Relaxed surfaces of LiO4Zr4N2 (P2/m)

Miller indices refer to the conventional cell with roughly a = 5.6 Å, b = 3.2 Å, c = 7.7 Å, beta = 90.2°. A slab's termination, or an adsorbate's site, needn't be the most stable one. Unless it was free, the lattice is the bulk crystal's, which may come from another functional.

A (001) slab (2 Li, 4 N, 8 O and 8 Zr atoms), relaxed in RPBE:
22
Lattice="5.6206 0 0 0 6.4812 0 0 0 22.8629" pbc="T T F"
Li 5.526 0 7.95
O 1.663 0 8.932
O 4.668 1.547 8.95
O 4.668 4.935 8.95
O 1.833 3.241 9.052
Zr 3.718 3.241 10.001
Zr 0.898 1.633 10.13
Zr 0.898 4.848 10.13
Zr 3.608 0 10.153
N 5.579 0 11.448
N 2.739 1.62 11.431
N 5.519 3.241 11.415
N 2.739 4.861 11.431
Zr 4.579 1.607 12.733
Zr 1.869 3.241 12.71
Zr 4.579 4.874 12.733
Zr 1.76 0 12.862
O 3.644 0 13.811
O 0.809 1.694 13.913
O 3.814 3.241 13.931
O 0.809 4.787 13.913
Li 5.571 3.241 14.913
